Relaxed structures: Pca21 ZrO2(110) on Fdd2 Ag2O3(010)

2 cells of ZrO2(110) on 4 of Ag2O3(010), with [1-10] along [001]; the film is strained by +3.0% and −0.9% in the plane and −0.4% along its normal. The learned potential PET-MAD placed the film on the substrate, for up to three pairs of terminations. DFT then relaxed up to 6 Å on each side of the interface, with the rest of the substrate held and the rest of the film rigid, and the same atoms of each slab alone.

The interface (56 Ag, 164 O and 40 Zr atoms), relaxed in r2SCAN+rVV10:
260
Lattice="-7.2418 0 0 0 -10.4777 0 0 0 53.76" pbc="T T F"
O -4.629 -7.849 7.103
O -1.008 -7.849 7.103
O -6.439 -2.61 7.103
O -2.819 -2.61 7.103
Ag -6.013 -6.54 7.574
Ag -2.392 -6.54 7.574
Ag -4.203 -1.301 7.574
Ag -0.582 -1.301 7.574
O -5.64 -10.454 7.849
O -2.019 -10.454 7.849
O -3.829 -5.215 7.849
O -0.208 -5.215 7.849
Ag -4.445 -9.043 8.666
Ag -0.824 -9.043 8.666
Ag -6.256 -3.804 8.666
Ag -2.635 -3.804 8.666
O -6.669 -7.695 9.251
O -3.048 -7.695 9.251
O -4.859 -2.456 9.251
O -1.238 -2.456 9.251
O -4.042 -10.302 10.26
O -0.421 -10.302 10.26
O -5.853 -5.063 10.26
O -2.232 -5.063 10.26
Ag -3.621 -6.485 10.745
Ag 0 -6.485 10.745
Ag -5.431 -1.246 10.745
Ag -1.811 -1.246 10.745
O -4.884 -7.86 11.37
O -1.263 -7.86 11.37
O -6.694 -2.621 11.37
O -3.073 -2.621 11.37
Ag -3.643 -9.258 11.955
Ag -0.022 -9.258 11.955
Ag -5.453 -4.02 11.955
Ag -1.832 -4.02 11.955
O -4.035 -5.419 12.413
O -0.414 -5.419 12.413
O -5.845 -0.18 12.413
O -2.224 -0.18 12.413
O -6.75 -8.039 13.512
O -3.129 -8.039 13.512
O -4.94 -2.8 13.512
O -1.319 -2.8 13.512
Ag -4.522 -6.622 13.973
Ag -0.901 -6.622 13.973
Ag -6.332 -1.383 13.973
Ag -2.712 -1.383 13.973
O -5.774 -5.239 14.575
O -2.153 -5.239 14.575
O -3.964 0 14.575
O -0.343 0 14.575
Ag -6.332 -9.094 15.177
Ag -2.712 -9.094 15.177
Ag -4.522 -3.855 15.177
Ag -0.901 -3.855 15.177
O -4.94 -7.678 15.638
O -1.319 -7.678 15.638
O -6.75 -2.439 15.638
O -3.129 -2.439 15.638
O -5.845 -10.297 16.737
O -2.224 -10.297 16.737
O -4.035 -5.058 16.737
O -0.414 -5.058 16.737
Ag -5.427 -6.475 17.198
Ag -1.806 -6.475 17.198
Ag -7.238 -1.236 17.198
Ag -3.617 -1.236 17.198
O -6.679 -7.858 17.8
O -3.058 -7.858 17.8
O -4.869 -2.619 17.8
O -1.248 -2.619 17.8
Ag -5.427 -9.242 18.402
Ag -1.806 -9.242 18.402
Ag -7.238 -4.003 18.402
Ag -3.617 -4.003 18.402
O -5.845 -5.419 18.863
O -2.224 -5.419 18.863
O -4.035 -0.18 18.863
O -0.414 -0.18 18.863
O -4.94 -8.039 19.962
O -1.319 -8.039 19.962
O -6.75 -2.8 19.962
O -3.129 -2.8 19.962
Ag -6.332 -6.622 20.423
Ag -2.712 -6.622 20.423
Ag -4.522 -1.383 20.423
Ag -0.901 -1.383 20.423
O -3.964 -5.239 21.025
O -0.343 -5.239 21.025
O -5.774 0 21.025
O -2.153 0 21.025
Ag -4.522 -9.094 21.627
Ag -0.901 -9.094 21.627
Ag -6.332 -3.855 21.627
Ag -2.712 -3.855 21.627
O -6.75 -7.678 22.088
O -3.129 -7.678 22.088
O -4.94 -2.439 22.088
O -1.319 -2.439 22.088
O -4.035 -10.297 23.187
O -0.414 -10.297 23.187
O -5.845 -5.058 23.187
O -2.224 -5.058 23.187
Ag -3.629 -6.46 23.623
Ag -0.002 -6.47 23.621
Ag -1.793 -1.252 23.683
Ag -5.439 -1.238 23.671
O -4.812 -7.882 24.242
O -6.774 -2.587 24.219
O -1.166 -7.893 24.262
O -3.116 -2.584 24.27
Ag -3.512 -9.222 24.842
Ag -5.558 -4.003 24.819
Ag -7.128 -9.252 24.86
Ag -1.95 -4.023 24.923
O -4.115 -5.384 25.253
O -0.445 -5.4 25.254
O -5.834 -0.222 25.392
O -2.163 -0.21 25.392
O -2.878 -7.949 26.314
O -6.476 -8.123 26.425
O -5.257 -2.858 26.37
O -1.868 -2.932 26.651
Ag -4.347 -6.593 26.842
Ag -0.602 -6.618 26.828
Ag -6.547 -1.36 26.94
Ag -3.05 -1.289 26.886
O -2.173 -5.526 27.307
O -3.826 -10.09 27.507
O -5.853 -5.465 27.483
O -0.121 -10.395 28.125
Ag -2.307 -8.97 28.063
Ag -5.082 -3.795 28.113
Ag -5.904 -9.026 28.251
Ag -1.992 -3.952 28.416
O -4.17 -2.014 28.441
O -0.711 -7.656 28.495
O -4.507 -7.593 28.527
O -7.195 -2.392 28.46
O -4.917 -4.587 29.932
O -2.084 -2.513 29.908
O -2.322 -10.397 29.999
O -5.176 -9.891 29.955
Zr -0.443 -1.156 30.05
O -2.294 -5.155 30.055
O -2.405 -7.698 30.158
Zr -0.648 -6.542 30.322
Zr -3.972 -1.192 30.28
Zr -4.076 -6.501 30.354
O -5.998 -7.235 30.726
O -5.9 -1.964 30.761
O -0.243 -9.755 31.218
O -0.149 -4.622 31.194
Zr -2.215 -9.116 31.718
Zr -2.102 -3.779 31.735
Zr -5.632 -3.8 31.821
Zr -5.701 -9.075 31.887
O -3.769 -2.505 31.992
O -3.976 -10.374 32.103
O -3.909 -7.773 32.116
O -3.954 -5.15 32.12
O -1.014 -1.937 32.064
O -1.067 -7.238 32.162
O -5.948 -2.517 33.523
O -1.633 -9.825 33.573
O -6.026 -7.748 33.556
O -1.589 -4.535 33.553
O -6.117 -10.37 33.659
O -6.112 -5.126 33.673
Zr -4.297 -6.449 33.8
Zr -4.277 -1.21 33.788
Zr -0.546 -1.204 33.902
Zr -0.529 -6.435 33.961
O -2.488 -7.158 34.438
O -2.489 -1.955 34.399
O -3.976 -9.799 34.881
O -3.976 -4.56 34.881
Zr -5.928 -9.062 35.379
Zr -5.928 -3.824 35.379
Zr -2.184 -9.062 35.508
Zr -2.184 -3.823 35.508
O -0.356 -7.751 35.63
O -0.356 -2.512 35.63
O -4.853 -7.178 35.726
O -4.853 -1.939 35.726
O -0.495 -10.374 35.757
O -0.495 -5.136 35.757
O -5.385 -9.8 37.198
O -2.505 -7.745 37.169
O -5.385 -4.561 37.198
O -2.505 -2.506 37.169
O -2.64 -10.363 37.3
O -2.64 -5.124 37.3
Zr -0.811 -6.442 37.421
Zr -0.811 -1.204 37.421
Zr -4.31 -6.445 37.549
Zr -4.31 -1.206 37.549
O -6.261 -7.184 38.043
O -6.261 -1.945 38.043
O -0.501 -9.799 38.518
O -0.501 -4.56 38.518
Zr -2.452 -9.062 39.016
Zr -2.452 -3.824 39.016
Zr -5.951 -9.062 39.145
Zr -5.951 -3.823 39.145
O -4.123 -7.751 39.267
O -4.123 -2.512 39.267
O -4.261 -10.374 39.394
O -1.377 -7.178 39.363
O -4.261 -5.136 39.394
O -1.377 -1.939 39.363
O -1.91 -9.8 40.835
O -6.272 -7.745 40.806
O -1.91 -4.561 40.835
O -6.272 -2.506 40.806
O -6.406 -10.363 40.937
O -6.406 -5.124 40.937
Zr -4.577 -6.442 41.058
Zr -4.577 -1.204 41.058
Zr -0.835 -6.445 41.186
Zr -0.835 -1.206 41.186
O -2.785 -7.184 41.679
O -2.785 -1.945 41.679
O -4.278 -9.799 42.151
O -4.278 -4.56 42.151
Zr -6.25 -9.035 42.588
Zr -6.25 -3.796 42.588
Zr -2.457 -9.088 42.736
Zr -2.457 -3.849 42.736
O -0.662 -7.752 42.883
O -0.662 -2.513 42.883
O -5.136 -7.18 43.004
O -5.136 -1.941 43.004
O -0.773 -10.361 43.05
O -0.773 -5.122 43.05
O -5.748 -9.869 44.418
O -2.827 -7.786 44.413
O -5.748 -4.63 44.418
O -2.827 -2.547 44.413
O -2.899 -10.385 44.539
O -2.899 -5.146 44.539
Zr -1.125 -6.471 44.858
Zr -4.582 -6.449 44.874
Zr -4.582 -1.21 44.874
Zr -1.125 -1.232 44.858
O -6.537 -7.259 45.25
O -6.537 -2.02 45.25
O -0.789 -9.99 46.124
Zr -2.787 -8.988 46.138
O -0.789 -4.751 46.124
Zr -2.787 -3.749 46.138
Zr -6.135 -9.088 46.174
Zr -6.135 -3.849 46.174
O -4.452 -7.795 46.432
O -4.452 -2.556 46.432
O -4.562 -10.283 46.637
O -1.626 -7.435 46.59
O -4.562 -5.044 46.637
O -1.626 -2.196 46.59

The strained slab of Pca21 ZrO2(110) alone (80 O and 40 Zr atoms), relaxed in r2SCAN+rVV10:
120
Lattice="-7.2418 0 0 0 -10.4777 0 0 0 30.24" pbc="T T F"
O -5.162 -10.041 6.822
O -2.188 -7.633 6.771
O -5.162 -4.802 6.822
O -2.188 -2.394 6.772
O -2.318 -10.378 6.973
O -2.318 -5.139 6.973
Zr -0.615 -6.428 7.218
Zr -0.615 -1.189 7.218
O -5.972 -7.356 7.288
Zr -3.979 -6.334 7.261
O -5.972 -2.118 7.287
Zr -3.979 -1.095 7.261
O -0.235 -9.852 8.158
O -0.235 -4.613 8.158
Zr -2.179 -9.034 8.527
Zr -2.179 -3.795 8.527
Zr -5.645 -9.057 8.551
Zr -5.645 -3.818 8.551
O -3.863 -7.726 8.859
O -3.863 -2.487 8.859
O -3.943 -10.363 8.991
O -1 -7.216 8.978
O -3.943 -5.125 8.99
O -1.001 -1.977 8.978
O -1.632 -9.773 10.402
O -5.989 -7.714 10.355
O -1.632 -4.534 10.403
O -5.989 -2.475 10.355
O -6.107 -10.343 10.524
O -6.107 -5.104 10.524
Zr -4.303 -6.434 10.663
Zr -4.303 -1.195 10.663
Zr -0.516 -6.389 10.81
Zr -0.516 -1.151 10.81
O -2.487 -7.154 11.249
O -2.487 -1.916 11.249
O -3.978 -9.77 11.721
O -3.978 -4.532 11.721
Zr -5.929 -9.034 12.218
Zr -5.929 -3.795 12.218
Zr -2.186 -9.034 12.348
Zr -2.186 -3.795 12.348
O -0.358 -7.722 12.47
O -0.358 -2.483 12.47
O -0.496 -10.346 12.597
O -4.854 -7.15 12.566
O -0.496 -5.107 12.597
O -4.854 -1.911 12.566
O -5.387 -9.771 14.038
O -2.507 -7.717 14.009
O -5.387 -4.532 14.038
O -2.507 -2.478 14.009
O -2.642 -10.334 14.14
O -2.642 -5.096 14.14
Zr -0.812 -6.414 14.26
Zr -0.812 -1.175 14.26
Zr -4.312 -6.417 14.389
Zr -4.312 -1.178 14.389
O -6.262 -7.155 14.882
O -6.262 -1.917 14.882
O -0.502 -9.77 15.358
O -0.502 -4.532 15.358
Zr -2.454 -9.034 15.855
Zr -2.454 -3.795 15.855
Zr -5.952 -9.034 15.985
Zr -5.952 -3.795 15.985
O -4.124 -7.722 16.107
O -4.124 -2.483 16.107
O -4.263 -10.346 16.234
O -1.379 -7.15 16.203
O -4.263 -5.107 16.234
O -1.379 -1.911 16.203
O -6.273 -7.717 17.645
O -6.273 -2.478 17.645
O -1.911 -9.771 17.675
O -1.911 -4.532 17.675
O -6.408 -10.334 17.777
O -6.408 -5.096 17.777
Zr -4.579 -6.414 17.897
Zr -4.579 -1.175 17.897
Zr -0.837 -6.417 18.026
Zr -0.837 -1.178 18.026
O -2.787 -7.155 18.519
O -2.787 -1.917 18.519
O -4.28 -9.77 18.99
O -4.28 -4.532 18.99
Zr -6.251 -9.007 19.428
Zr -6.251 -3.768 19.428
Zr -2.459 -9.059 19.576
Zr -2.459 -3.821 19.576
O -0.664 -7.723 19.723
O -0.664 -2.484 19.723
O -5.138 -7.151 19.843
O -5.138 -1.912 19.843
O -0.774 -10.332 19.89
O -0.774 -5.093 19.89
O -5.75 -9.84 21.257
O -2.829 -7.758 21.252
O -5.75 -4.601 21.257
O -2.829 -2.519 21.252
O -2.9 -10.356 21.379
O -2.9 -5.117 21.379
Zr -4.583 -6.421 21.714
Zr -1.126 -6.442 21.698
Zr -4.583 -1.182 21.714
Zr -1.126 -1.203 21.698
O -6.539 -7.231 22.09
O -6.539 -1.992 22.09
O -0.79 -9.962 22.964
Zr -6.136 -9.059 23.014
Zr -2.789 -8.959 22.978
O -0.79 -4.723 22.964
Zr -6.136 -3.821 23.014
Zr -2.789 -3.72 22.978
O -4.453 -7.766 23.272
O -4.453 -2.528 23.272
O -1.628 -7.406 23.429
O -1.628 -2.168 23.429
O -4.563 -10.254 23.477
O -4.563 -5.016 23.477

The interface (56 Ag, 164 O and 40 Zr atoms), relaxed in r2SCAN+rVV10:
260
Lattice="-7.2418 0 0 0 -10.4777 0 0 0 53.76" pbc="T T F"
O -4.629 -7.849 6.799
O -1.008 -7.849 6.799
O -6.439 -2.61 6.799
O -2.819 -2.61 6.799
Ag -6.013 -6.54 7.27
Ag -2.392 -6.54 7.27
Ag -4.203 -1.301 7.27
Ag -0.582 -1.301 7.27
O -5.64 -10.454 7.545
O -2.019 -10.454 7.545
O -3.829 -5.215 7.545
O -0.208 -5.215 7.545
Ag -4.445 -9.043 8.361
Ag -0.824 -9.043 8.361
Ag -6.256 -3.804 8.361
Ag -2.635 -3.804 8.361
O -6.669 -7.695 8.946
O -3.048 -7.695 8.946
O -4.859 -2.456 8.946
O -1.238 -2.456 8.946
O -4.042 -10.302 9.955
O -0.421 -10.302 9.955
O -5.853 -5.063 9.955
O -2.232 -5.063 9.955
Ag -3.621 -6.485 10.441
Ag 0 -6.485 10.441
Ag -5.431 -1.246 10.441
Ag -1.811 -1.246 10.441
O -4.884 -7.86 11.066
O -1.263 -7.86 11.066
O -6.694 -2.621 11.066
O -3.073 -2.621 11.066
Ag -3.643 -9.258 11.651
Ag -0.022 -9.258 11.651
Ag -5.453 -4.02 11.651
Ag -1.832 -4.02 11.651
O -4.035 -5.419 12.109
O -0.414 -5.419 12.109
O -5.845 -0.18 12.109
O -2.224 -0.18 12.109
O -6.75 -8.039 13.208
O -3.129 -8.039 13.208
O -4.94 -2.8 13.208
O -1.319 -2.8 13.208
Ag -4.522 -6.622 13.669
Ag -0.901 -6.622 13.669
Ag -6.332 -1.383 13.669
Ag -2.712 -1.383 13.669
O -5.774 -5.239 14.271
O -2.153 -5.239 14.271
O -3.964 0 14.271
O -0.343 0 14.271
Ag -6.332 -9.094 14.873
Ag -2.712 -9.094 14.873
Ag -4.522 -3.855 14.873
Ag -0.901 -3.855 14.873
O -4.94 -7.678 15.334
O -1.319 -7.678 15.334
O -6.75 -2.439 15.334
O -3.129 -2.439 15.334
O -5.845 -10.297 16.433
O -2.224 -10.297 16.433
O -4.035 -5.058 16.433
O -0.414 -5.058 16.433
Ag -5.427 -6.475 16.894
Ag -1.806 -6.475 16.894
Ag -7.238 -1.236 16.894
Ag -3.617 -1.236 16.894
O -6.679 -7.858 17.496
O -3.058 -7.858 17.496
O -4.869 -2.619 17.496
O -1.248 -2.619 17.496
Ag -5.427 -9.242 18.098
Ag -1.806 -9.242 18.098
Ag -7.238 -4.003 18.098
Ag -3.617 -4.003 18.098
O -5.845 -5.419 18.559
O -2.224 -5.419 18.559
O -4.035 -0.18 18.559
O -0.414 -0.18 18.559
O -4.94 -8.039 19.658
O -1.319 -8.039 19.658
O -6.75 -2.8 19.658
O -3.129 -2.8 19.658
Ag -6.332 -6.622 20.119
Ag -2.712 -6.622 20.119
Ag -4.522 -1.383 20.119
Ag -0.901 -1.383 20.119
O -3.964 -5.239 20.721
O -0.343 -5.239 20.721
O -5.774 0 20.721
O -2.153 0 20.721
Ag -4.522 -9.094 21.323
Ag -0.901 -9.094 21.323
Ag -6.332 -3.855 21.323
Ag -2.712 -3.855 21.323
O -6.75 -7.678 21.784
O -3.129 -7.678 21.784
O -4.94 -2.439 21.784
O -1.319 -2.439 21.784
O -4.035 -10.297 22.883
O -0.414 -10.297 22.883
O -5.845 -5.058 22.883
O -2.224 -5.058 22.883
Ag -3.61 -6.472 23.344
Ag -0.001 -6.464 23.325
Ag -1.816 -1.256 23.386
Ag -5.433 -1.25 23.37
O -6.775 -2.597 23.906
O -3.161 -2.598 23.913
O -4.732 -7.876 24.08
O -1.133 -7.866 24.069
Ag -5.577 -4.019 24.53
Ag -1.969 -4.03 24.534
Ag -7.083 -9.268 24.57
Ag -3.469 -9.296 24.592
O -4.103 -5.368 24.99
O -0.501 -5.372 24.952
O -5.831 -0.279 25.12
O -2.224 -0.314 25.159
O -2.813 -8.187 26.14
O -6.418 -8.125 26.1
O -5.386 -2.943 26.144
O -1.836 -3.008 26.191
Ag -4.388 -6.578 26.547
Ag -0.838 -6.637 26.456
Ag -6.713 -1.455 26.583
Ag -3.091 -1.478 26.662
O -3.821 -10.45 27.727
O -0.222 -10.399 27.654
O -6.948 -5.371 27.768
Ag -5.982 -9.036 27.85
Ag -2.409 -9.05 27.926
O -3.235 -5.422 27.939
Ag -5.443 -3.898 27.9
Ag -1.832 -3.854 27.997
O -1.012 -7.611 28.13
O -4.589 -7.596 28.202
O -3.947 -2.472 28.246
O -0.278 -2.451 28.15
O -5.624 -9.941 29.566
Zr -0.283 -6.116 29.7
O -5.453 -4.701 29.665
Zr -0.287 -0.861 29.679
O -2.12 -9.869 29.756
Zr -3.996 -6.318 29.899
O -1.761 -4.54 29.858
Zr -3.959 -1.012 29.873
O -1.993 -1.864 30.108
O -5.962 -7.297 30.212
O -2.009 -7.106 30.219
O -5.88 -1.988 30.167
O -7.175 -10.391 31.483
O -3.936 -7.7 31.492
O -7.028 -5.212 31.506
O -3.905 -2.422 31.495
O -4.138 -10.266 31.607
O -4.046 -5.029 31.601
Zr -5.788 -8.807 31.703
Zr -2.177 -8.824 31.683
Zr -5.748 -3.544 31.675
Zr -2.178 -3.543 31.684
O -0.431 -7.923 32.215
O -0.401 -2.67 32.151
O -1.986 -0.145 32.849
O -1.932 -5.351 32.85
Zr -3.866 -6.214 33.319
Zr -3.897 -0.975 33.324
Zr -0.122 -6.129 33.413
Zr -0.158 -0.899 33.405
O -5.562 -7.476 33.521
O -5.578 -2.236 33.513
O -5.733 -10.083 33.621
O -2.735 -8.018 33.632
O -5.681 -4.831 33.629
O -2.722 -2.76 33.644
O -0.458 -7.469 35.064
O -3.338 -5.415 35.094
O -0.458 -2.23 35.064
O -3.338 -0.176 35.094
O -0.593 -10.091 35.196
O -0.593 -4.852 35.196
Zr -6.005 -8.772 35.316
Zr -6.005 -3.533 35.316
Zr -2.263 -8.769 35.444
Zr -2.263 -3.53 35.444
O -4.213 -8.03 35.938
O -4.213 -2.792 35.938
O -5.695 -5.416 36.413
O -5.695 -0.177 36.413
Zr -0.405 -6.152 36.911
Zr -0.405 -0.913 36.911
Zr -3.903 -6.152 37.04
Zr -3.903 -0.914 37.04
O -2.075 -7.464 37.162
O -2.075 -2.225 37.162
O -2.213 -10.079 37.289
O -6.572 -8.036 37.259
O -2.213 -4.84 37.289
O -6.572 -2.798 37.259
O -4.224 -7.469 38.701
O -7.104 -5.415 38.731
O -4.224 -2.23 38.701
O -7.104 -0.176 38.731
O -4.359 -10.091 38.833
O -4.359 -4.852 38.833
Zr -2.529 -8.772 38.953
Zr -2.529 -3.533 38.953
Zr -6.029 -8.769 39.081
Zr -6.029 -3.53 39.081
O -0.738 -8.03 39.575
O -0.738 -2.792 39.575
O -2.219 -5.416 40.05
O -2.219 -0.177 40.05
Zr -4.171 -6.152 40.548
Zr -4.171 -0.913 40.548
Zr -0.428 -6.152 40.677
Zr -0.428 -0.914 40.677
O -5.841 -7.464 40.799
O -5.841 -2.225 40.799
O -5.98 -10.079 40.926
O -3.096 -8.036 40.896
O -5.98 -4.84 40.926
O -3.096 -2.798 40.896
O -0.749 -7.467 42.329
O -0.749 -2.228 42.329
O -3.639 -5.421 42.375
O -3.639 -0.182 42.375
O -0.896 -10.086 42.454
O -0.896 -4.847 42.454
Zr -6.296 -8.788 42.552
Zr -6.296 -3.549 42.552
Zr -2.617 -8.815 42.681
Zr -2.617 -3.576 42.681
O -4.543 -8.087 43.258
O -4.543 -2.848 43.258
O -5.989 -5.459 43.654
O -5.989 -0.22 43.654
Zr -0.712 -6.156 44.148
Zr -0.712 -0.917 44.148
O -2.411 -7.462 44.42
O -2.411 -2.223 44.42
O -6.954 -8.118 44.508
Zr -4.271 -6.149 44.499
O -6.954 -2.879 44.508
Zr -4.271 -0.91 44.499
O -2.484 -10.117 44.588
O -2.484 -4.878 44.588
O -0.07 -5.533 45.927
O -0.07 -0.295 45.927
Zr -2.926 -8.704 46.023
Zr -2.926 -3.465 46.023
O -4.586 -9.998 46.101
O -4.531 -7.457 46.097
O -4.586 -4.759 46.101
O -4.531 -2.218 46.097
Zr -6.54 -8.995 46.185
Zr -6.54 -3.756 46.185
O -1.161 -8.502 46.964
O -1.161 -3.264 46.964

The strained slab of Pca21 ZrO2(110) alone (80 O and 40 Zr atoms), relaxed in r2SCAN+rVV10:
120
Lattice="-7.2418 0 0 0 -10.4777 0 0 0 32" pbc="T T F"
O -5.336 -5.913 7.036
O -5.336 -0.674 7.037
Zr -7.193 -6.385 7.807
Zr -7.193 -1.146 7.807
O -1.952 -10.096 7.913
O -1.896 -7.399 7.896
O -1.953 -4.857 7.913
O -1.896 -2.16 7.896
Zr -3.557 -6.111 7.962
Zr -3.557 -0.872 7.962
O -6.426 -8.171 8.079
O -6.426 -2.932 8.079
O -3.996 -7.516 9.405
O -3.996 -2.277 9.404
Zr -2.209 -8.79 9.506
O -6.777 -5.505 9.489
Zr -2.21 -3.551 9.506
O -6.777 -0.266 9.489
O -4.077 -10.106 9.568
O -4.077 -4.867 9.568
Zr -5.771 -8.797 9.841
Zr -5.771 -3.558 9.841
O -0.494 -8.082 10.341
O -0.494 -2.843 10.341
O -1.946 -5.486 10.733
O -1.945 -0.247 10.733
Zr -3.877 -6.209 11.311
Zr -3.877 -0.97 11.311
Zr -0.19 -6.192 11.438
Zr -0.189 -0.953 11.438
O -5.587 -7.486 11.544
O -5.587 -2.247 11.544
O -2.845 -8.062 11.62
O -2.845 -2.823 11.62
O -5.732 -10.109 11.67
O -5.732 -4.87 11.67
O -0.507 -7.49 13.067
O -3.387 -5.436 13.097
O -0.507 -2.251 13.067
O -3.387 -0.197 13.097
O -0.642 -10.111 13.199
O -0.642 -4.872 13.199
Zr -6.054 -8.793 13.319
Zr -6.054 -3.554 13.319
Zr -2.312 -8.79 13.447
Zr -2.312 -3.551 13.447
O -4.262 -8.051 13.941
O -4.262 -2.812 13.941
O -5.744 -5.436 14.416
O -5.744 -0.197 14.416
Zr -0.454 -6.173 14.914
Zr -0.454 -0.934 14.914
Zr -3.952 -6.173 15.043
Zr -3.952 -0.934 15.043
O -2.124 -7.484 15.165
O -2.124 -2.245 15.165
O -2.262 -10.1 15.292
O -6.621 -8.057 15.262
O -2.262 -4.861 15.292
O -6.621 -2.818 15.262
O -4.273 -7.49 16.704
O -7.153 -5.436 16.734
O -4.273 -2.251 16.704
O -7.153 -0.197 16.734
O -4.408 -10.111 16.836
O -4.408 -4.872 16.836
Zr -2.578 -8.793 16.956
Zr -2.578 -3.554 16.956
Zr -6.078 -8.79 17.084
Zr -6.078 -3.551 17.084
O -0.787 -8.051 17.578
O -0.787 -2.812 17.578
O -2.268 -5.436 18.053
O -2.268 -0.197 18.053
Zr -4.22 -6.173 18.551
Zr -4.22 -0.934 18.551
Zr -0.477 -6.173 18.68
Zr -0.477 -0.934 18.68
O -5.89 -7.484 18.802
O -5.89 -2.245 18.802
O -6.029 -10.1 18.929
O -3.145 -8.057 18.898
O -6.029 -4.861 18.929
O -3.145 -2.818 18.898
O -0.798 -7.487 20.332
O -0.798 -2.249 20.332
O -3.688 -5.441 20.378
O -3.688 -0.202 20.378
O -0.945 -10.106 20.457
O -0.945 -4.867 20.457
Zr -6.346 -8.808 20.555
Zr -6.346 -3.57 20.555
Zr -2.666 -8.835 20.684
Zr -2.666 -3.596 20.684
O -4.592 -8.107 21.261
O -4.592 -2.868 21.261
O -6.038 -5.479 21.657
O -6.038 -0.24 21.657
Zr -0.761 -6.177 22.151
Zr -0.761 -0.938 22.151
O -2.46 -7.482 22.423
O -2.46 -2.243 22.423
O -7.003 -8.139 22.511
Zr -4.32 -6.169 22.502
O -7.003 -2.9 22.511
Zr -4.32 -0.93 22.502
O -2.533 -10.137 22.591
O -2.533 -4.899 22.591
O -0.119 -5.554 23.93
O -0.119 -0.315 23.93
Zr -2.976 -8.724 24.026
Zr -2.976 -3.485 24.026
O -4.635 -10.018 24.104
O -4.58 -7.477 24.1
O -4.635 -4.779 24.104
O -4.58 -2.238 24.1
Zr -6.588 -9.015 24.189
Zr -6.588 -3.776 24.189
O -1.21 -8.523 24.967
O -1.21 -3.284 24.967
